Relaxed structures: Fm-3m CaSe(100) on C2/c Lu2SiO5(10-1)

9 cells of CaSe(100) on 2 of Lu2SiO5(10-1), with [01-1] along [101]; the film is strained by +4.5% and −2.4% in the plane and −0.3% along its normal. The learned potential PET-MAD placed the film on the substrate, for up to three pairs of terminations. DFT then relaxed up to 6 Å on each side of the interface, with the rest of the substrate held and the rest of the film rigid, and the same atoms of each slab alone.

The interface (63 Ca, 64 Lu, 160 O, 63 Se and 32 Si atoms), relaxed in r2SCAN+rVV10:
382
Lattice="0 12.253 0 -13.1278 0 0 0 0 53.76" pbc="T T F"
O -10.299 3.029 7.213
O -3.735 3.029 7.213
O -12.667 9.154 7.202
O -6.103 9.154 7.202
O -11.415 0.48 7.362
O -4.851 0.48 7.362
O -11.55 6.607 7.363
O -4.986 6.607 7.363
Lu -11.517 4.588 7.94
Lu -4.953 4.588 7.94
Lu -11.453 10.714 7.94
Lu -4.889 10.714 7.94
Si -10.614 1.693 8.06
Si -4.05 1.693 8.06
Si -12.356 7.82 8.054
Si -5.792 7.82 8.054
O -6.983 4.114 8.161
O -0.419 4.114 8.161
O -9.423 10.239 8.164
O -2.859 10.239 8.164
O -9.267 1.162 8.862
O -2.703 1.162 8.862
Lu -7.283 2.132 8.919
Lu -0.719 2.132 8.919
O -7.14 7.288 8.853
O -0.576 7.288 8.853
Lu -9.127 8.257 8.919
Lu -2.563 8.257 8.919
O -11.649 2.293 9.232
O -5.085 2.293 9.232
O -11.326 8.423 9.23
O -4.762 8.423 9.23
O -9.445 6.1 9.592
O -2.881 6.1 9.592
O -6.963 12.227 9.589
O -0.399 12.227 9.589
Lu -7.422 5.306 9.915
Lu -0.858 5.306 9.915
Lu -8.985 11.431 9.918
Lu -2.421 11.431 9.918
O -11.79 5.066 10.102
O -5.226 5.066 10.102
O -11.18 11.191 10.103
O -4.616 11.191 10.103
O -7.303 3.161 10.738
O -0.739 3.161 10.738
O -9.109 9.286 10.739
O -2.545 9.286 10.739
Si -10.448 5.697 10.802
Si -3.884 5.697 10.802
Si -12.523 11.823 10.8
Si -5.959 11.823 10.8
Lu -11.511 2.904 11.31
Lu -4.947 2.904 11.31
Lu -11.461 9.032 11.309
Lu -4.897 9.032 11.309
O -9.869 4.393 11.562
O -3.305 4.393 11.562
O -13.106 10.518 11.558
O -6.542 10.518 11.558
O -12.199 0.799 11.77
O -5.635 0.799 11.77
O -10.774 6.926 11.77
O -4.21 6.926 11.77
O -7.521 5.614 12.199
O -0.958 5.614 12.199
O -8.887 11.74 12.201
O -2.323 11.74 12.201
O -9.814 1.993 12.479
O -3.25 1.993 12.479
O -6.596 8.121 12.481
O -0.032 8.121 12.481
Lu -8.164 3.484 12.689
Lu -1.6 3.484 12.689
Lu -8.246 9.611 12.689
Lu -1.682 9.611 12.689
Si -9.238 0.679 13.233
Si -2.674 0.679 13.233
O -12.484 3.15 13.181
O -5.92 3.15 13.181
Si -7.172 6.806 13.233
Si -0.608 6.806 13.233
O -10.489 9.276 13.181
O -3.925 9.276 13.181
Lu -12.31 1.051 13.939
Lu -5.746 1.051 13.939
Lu -10.664 7.177 13.939
Lu -4.1 7.177 13.939
O -7.929 1.282 14.021
O -1.365 1.282 14.021
O -8.481 7.409 14.021
O -1.917 7.409 14.021
O -10.315 0.205 14.352
O -3.751 0.205 14.352
O -12.659 6.331 14.352
O -6.095 6.331 14.352
O -10.315 5.099 14.579
O -3.751 5.099 14.579
O -12.659 11.226 14.579
O -6.095 11.226 14.579
O -7.929 4.022 14.91
O -1.365 4.022 14.91
O -8.481 10.148 14.91
O -1.917 10.148 14.91
Lu -12.31 4.253 14.991
Lu -5.746 4.253 14.991
Lu -10.664 10.38 14.991
Lu -4.1 10.38 14.991
O -12.484 2.154 15.749
O -5.92 2.154 15.749
Si -9.238 4.625 15.697
Si -2.674 4.625 15.697
O -10.489 8.281 15.749
O -3.925 8.281 15.749
Si -7.172 10.751 15.697
Si -0.608 10.751 15.697
Lu -8.164 1.82 16.241
Lu -1.6 1.82 16.241
Lu -8.246 7.946 16.241
Lu -1.682 7.946 16.241
O -9.808 3.302 16.449
O -3.244 3.302 16.449
O -6.602 9.429 16.449
O -0.038 9.429 16.449
O -8.863 5.84 16.69
O -2.299 5.84 16.69
O -7.547 11.967 16.69
O -0.983 11.967 16.69
O -12.145 4.529 17.173
O -5.581 4.529 17.173
O -10.829 10.656 17.173
O -4.265 10.656 17.173
O -9.884 0.941 17.413
O -3.32 0.941 17.413
O -13.09 7.067 17.413
O -6.526 7.067 17.413
Lu -11.528 2.423 17.621
Lu -4.964 2.423 17.621
Lu -11.446 8.55 17.621
Lu -4.882 8.55 17.621
O -7.208 2.089 18.113
O -0.643 2.089 18.113
O -9.202 8.215 18.113
O -2.638 8.215 18.113
Si -12.52 5.745 18.166
Si -5.956 5.745 18.166
Si -10.454 11.871 18.166
Si -3.89 11.871 18.166
Lu -9.028 6.117 18.871
Lu -2.464 6.117 18.871
Lu -7.382 12.243 18.871
Lu -0.818 12.243 18.871
O -11.763 0.222 18.953
O -5.199 0.222 18.953
O -11.211 6.348 18.953
O -4.647 6.348 18.953
O -7.033 5.27 19.284
O -0.469 5.27 19.284
O -9.377 11.397 19.284
O -2.813 11.397 19.284
O -9.377 4.038 19.511
O -2.813 4.038 19.511
O -7.033 10.165 19.511
O -0.469 10.165 19.511
O -11.763 2.961 19.842
O -5.199 2.961 19.842
O -11.211 9.087 19.842
O -4.647 9.087 19.842
Lu -7.382 3.192 19.923
Lu -0.818 3.192 19.923
Lu -9.028 9.319 19.923
Lu -2.464 9.319 19.923
Si -10.454 3.564 20.629
Si -3.89 3.564 20.629
Si -12.52 9.69 20.629
Si -5.956 9.69 20.629
O -7.208 1.093 20.682
O -0.643 1.093 20.682
O -9.202 7.22 20.682
O -2.638 7.22 20.682
Lu -5.002 0.801 21.147
Lu -4.891 6.865 21.148
Lu -11.536 0.757 21.203
Lu -11.433 6.877 21.201
O -6.532 8.331 21.307
O -3.332 2.246 21.402
O -9.883 2.256 21.401
O -13.111 8.37 21.381
O -10.815 4.776 21.646
O -4.272 4.765 21.63
O -12.166 10.896 21.648
O -5.604 10.927 21.611
O -7.462 3.424 22.071
O -0.963 3.486 22.056
O -2.475 9.55 22.096
O -8.8 9.602 22.13
O -9.801 12.13 22.274
O -6.599 5.967 22.352
O 0.001 6 22.422
O -3.374 12.135 22.416
Lu -1.602 1.353 22.535
Lu -1.705 7.434 22.534
Lu -8.167 7.487 22.512
Lu -8.174 1.375 22.573
O -4 7.141 23.018
O -12.448 1.024 23.115
O -5.859 1.171 23.087
Si -7.178 4.636 23.076
Si -0.612 4.65 23.12
O -10.435 7.201 23.067
Si -2.729 10.794 23.065
Si -9.193 10.857 23.071
O -1.343 11.389 23.682
Lu -4.145 5.034 23.833
O -8.553 5.133 23.79
O -1.967 5.278 23.827
Lu -5.646 11.325 23.779
O -7.888 11.598 23.779
Lu -10.726 4.998 23.876
Lu -12.295 11.177 23.88
O -6.174 9.267 24.066
O -12.674 4.159 24.232
O -10.278 10.365 24.178
O -6.143 4.226 24.272
O -3.641 10.451 24.395
O -1.461 2.184 24.498
O -10.453 2.837 24.643
O -1.979 8.058 24.618
O -12.542 8.984 24.569
O -7.945 2.005 24.769
O -8.076 7.645 24.776
Lu -10.503 8.236 24.826
Lu -4.232 8.238 24.792
Lu -5.783 2.133 24.939
Lu -12.459 2.027 24.983
O -3.829 3.066 25.152
Si -7.074 8.83 25.373
O -3.997 6.245 25.501
Si -0.674 8.538 25.509
O -12.904 0.022 25.604
O -10.298 6.269 25.585
O -5.928 0.135 25.67
Si -9.243 2.481 25.682
Si -2.373 2.63 25.802
Lu -1.764 11.629 25.843
Lu -8.35 5.769 25.895
O -8.154 9.868 25.935
Lu -2.01 5.945 26.006
Lu -7.944 11.949 26.042
O -5.856 8.367 26.342
O -0.386 7.244 26.417
O -9.532 1.099 26.515
O -8.974 3.854 26.5
O -1.661 3.921 26.516
O -1.125 9.745 26.457
O -2.335 1.24 26.655
Se -11.988 2.551 28.518
Se -7.615 6.576 28.512
Ca -5.381 8.727 28.537
Se -3.033 6.665 28.623
Ca -0.747 8.663 28.555
Se -3.142 10.791 28.58
Se -7.271 2.533 28.698
Ca -9.749 4.448 28.726
Se -11.8 10.738 28.719
Ca -9.848 0.611 28.776
Ca -5.209 0.559 28.815
Ca -1.126 0.727 28.811
Ca -0.924 4.515 28.831
Se -7.531 10.917 28.75
Ca -5.268 4.646 28.889
Se -11.718 6.593 28.882
Ca -9.723 8.741 28.917
Se -3.26 2.709 29.07
Se -5.326 8.686 31.568
Se -0.927 8.71 31.649
Ca -3.106 10.72 31.622
Se -5.284 0.504 31.739
Se -0.934 0.541 31.696
Se -9.696 0.566 31.698
Ca -11.881 2.577 31.685
Ca -7.452 2.554 31.665
Se -9.649 4.565 31.677
Se -0.914 4.618 31.732
Se -5.331 4.691 31.739
Ca -7.516 6.649 31.694
Ca -11.853 6.652 31.704
Ca -3.075 6.691 31.658
Se -9.629 8.717 31.739
Ca -11.885 10.745 31.653
Ca -7.478 10.786 31.695
Ca -3.139 2.594 31.814
Ca -9.675 0.535 34.638
Ca -5.299 0.535 34.638
Ca -0.923 0.535 34.638
Se -11.863 2.577 34.638
Se -7.487 2.577 34.638
Se -3.111 2.577 34.638
Ca -9.675 4.619 34.638
Ca -5.299 4.619 34.638
Ca -0.923 4.619 34.638
Se -11.863 6.662 34.638
Se -7.487 6.662 34.638
Se -3.111 6.662 34.638
Ca -9.675 8.704 34.638
Ca -5.299 8.704 34.638
Ca -0.923 8.704 34.638
Se -11.863 10.746 34.638
Se -7.487 10.746 34.638
Se -3.111 10.746 34.638
Se -9.675 0.535 37.59
Se -5.299 0.535 37.59
Se -0.923 0.535 37.59
Ca -11.863 2.577 37.59
Ca -7.487 2.577 37.59
Ca -3.111 2.577 37.59
Se -9.675 4.619 37.59
Se -5.299 4.619 37.59
Se -0.923 4.619 37.59
Ca -11.863 6.662 37.59
Ca -7.487 6.662 37.59
Ca -3.111 6.662 37.59
Se -9.675 8.704 37.59
Se -5.299 8.704 37.59
Se -0.923 8.704 37.59
Ca -11.863 10.746 37.59
Ca -7.487 10.746 37.59
Ca -3.111 10.746 37.59
Ca -9.675 0.535 40.542
Ca -5.299 0.535 40.542
Ca -0.923 0.535 40.542
Se -11.863 2.577 40.542
Se -7.487 2.577 40.542
Se -3.111 2.577 40.542
Ca -9.675 4.619 40.542
Ca -5.299 4.619 40.542
Ca -0.923 4.619 40.542
Se -11.863 6.662 40.542
Se -7.487 6.662 40.542
Se -3.111 6.662 40.542
Ca -9.675 8.704 40.542
Ca -5.299 8.704 40.542
Ca -0.923 8.704 40.542
Se -11.863 10.746 40.542
Se -7.487 10.746 40.542
Se -3.111 10.746 40.542
Se -9.676 0.534 43.465
Se -5.3 0.534 43.465
Se -0.924 0.534 43.465
Ca -11.861 2.577 43.51
Ca -7.485 2.577 43.51
Ca -3.109 2.577 43.51
Se -9.676 4.619 43.465
Se -5.3 4.619 43.465
Se -0.924 4.619 43.465
Ca -11.861 6.662 43.51
Ca -7.485 6.662 43.51
Ca -3.109 6.662 43.51
Se -9.676 8.703 43.465
Se -5.3 8.703 43.465
Se -0.924 8.703 43.465
Ca -11.861 10.746 43.51
Ca -7.485 10.746 43.51
Ca -3.109 10.746 43.51
Ca -9.675 0.534 46.349
Ca -5.299 0.534 46.349
Ca -0.923 0.534 46.349
Ca -9.675 4.618 46.349
Ca -5.299 4.618 46.349
Ca -0.923 4.618 46.349
Ca -9.675 8.703 46.349
Ca -5.299 8.703 46.349
Ca -0.923 8.703 46.349
Se -11.863 2.576 46.461
Se -7.487 2.576 46.461
Se -3.111 2.576 46.461
Se -11.863 6.66 46.461
Se -7.487 6.66 46.461
Se -3.111 6.66 46.461
Se -11.863 10.745 46.461
Se -7.487 10.745 46.461
Se -3.111 10.745 46.461

The strained slab of Fm-3m CaSe(100) alone (63 Ca and 63 Se atoms), relaxed in r2SCAN+rVV10:
126
Lattice="0 12.253 0 -13.1278 0 0 0 0 32" pbc="T T F"
Se -11.843 2.532 7.13
Se -7.466 2.534 7.13
Se -3.09 2.533 7.13
Se -11.842 6.618 7.13
Se -7.467 6.617 7.129
Se -3.091 6.616 7.13
Se -11.842 10.701 7.13
Se -7.465 10.701 7.13
Se -3.09 10.7 7.129
Ca -9.654 0.49 7.243
Ca -5.277 0.491 7.244
Ca -0.901 0.49 7.243
Ca -9.655 4.574 7.243
Ca -5.281 4.575 7.243
Ca -0.902 4.575 7.243
Ca -9.653 8.66 7.244
Ca -5.277 8.659 7.244
Ca -0.902 8.659 7.242
Se -9.654 0.491 10.124
Se -5.278 0.491 10.124
Se -0.901 0.491 10.124
Ca -11.841 2.533 10.081
Ca -7.465 2.533 10.081
Ca -3.09 2.532 10.081
Se -9.655 4.576 10.124
Se -5.278 4.576 10.124
Se -0.903 4.575 10.125
Ca -11.843 6.617 10.081
Ca -7.466 6.618 10.08
Ca -3.091 6.617 10.081
Se -9.654 8.66 10.125
Se -5.278 8.66 10.125
Se -0.902 8.661 10.124
Ca -11.841 10.701 10.081
Ca -7.465 10.701 10.081
Ca -3.088 10.702 10.08
Ca -9.652 0.493 13.048
Ca -5.276 0.493 13.048
Ca -0.9 0.493 13.048
Se -11.84 2.535 13.048
Se -7.464 2.535 13.048
Se -3.088 2.535 13.048
Ca -9.652 4.577 13.048
Ca -5.276 4.577 13.048
Ca -0.9 4.577 13.048
Se -11.84 6.619 13.048
Se -7.464 6.619 13.048
Se -3.088 6.619 13.048
Ca -9.652 8.661 13.048
Ca -5.276 8.661 13.048
Ca -0.9 8.661 13.048
Se -11.84 10.704 13.048
Se -7.464 10.704 13.048
Se -3.088 10.704 13.048
Se -9.652 0.493 16.001
Se -5.276 0.493 16.001
Se -0.9 0.493 16.001
Ca -11.84 2.535 16.001
Ca -7.464 2.535 16.001
Ca -3.088 2.535 16.001
Se -9.652 4.577 16.001
Se -5.276 4.577 16.001
Se -0.9 4.577 16.001
Ca -11.84 6.619 16.001
Ca -7.464 6.619 16.001
Ca -3.088 6.619 16.001
Se -9.652 8.661 16.001
Se -5.276 8.661 16.001
Se -0.9 8.661 16.001
Ca -11.84 10.704 16.001
Ca -7.464 10.704 16.001
Ca -3.088 10.704 16.001
Ca -9.652 0.493 18.953
Ca -5.276 0.493 18.953
Ca -0.9 0.493 18.953
Se -11.84 2.535 18.953
Se -7.464 2.535 18.953
Se -3.088 2.535 18.953
Ca -9.652 4.577 18.953
Ca -5.276 4.577 18.953
Ca -0.9 4.577 18.953
Se -11.84 6.619 18.953
Se -7.464 6.619 18.953
Se -3.088 6.619 18.953
Ca -9.652 8.661 18.953
Ca -5.276 8.661 18.953
Ca -0.9 8.661 18.953
Se -11.84 10.704 18.953
Se -7.464 10.704 18.953
Se -3.088 10.704 18.953
Se -9.654 0.492 21.876
Se -5.278 0.492 21.876
Se -0.902 0.492 21.876
Ca -11.839 2.535 21.92
Ca -7.463 2.535 21.92
Ca -3.087 2.535 21.92
Se -9.654 4.576 21.876
Se -5.278 4.576 21.876
Se -0.902 4.576 21.876
Ca -11.839 6.619 21.92
Ca -7.463 6.619 21.92
Ca -3.087 6.619 21.92
Se -9.654 8.661 21.876
Se -5.278 8.661 21.876
Se -0.902 8.661 21.876
Ca -11.839 10.704 21.92
Ca -7.463 10.704 21.92
Ca -3.087 10.704 21.92
Ca -9.652 0.492 24.759
Ca -5.276 0.492 24.759
Ca -0.9 0.492 24.759
Ca -9.652 4.576 24.759
Ca -5.276 4.576 24.759
Ca -0.9 4.576 24.759
Ca -9.652 8.66 24.759
Ca -5.276 8.66 24.759
Ca -0.9 8.66 24.759
Se -11.841 2.534 24.871
Se -7.465 2.534 24.871
Se -3.089 2.534 24.871
Se -11.841 6.618 24.871
Se -7.465 6.618 24.871
Se -3.089 6.618 24.871
Se -11.841 10.702 24.871
Se -7.465 10.702 24.871
Se -3.089 10.702 24.871
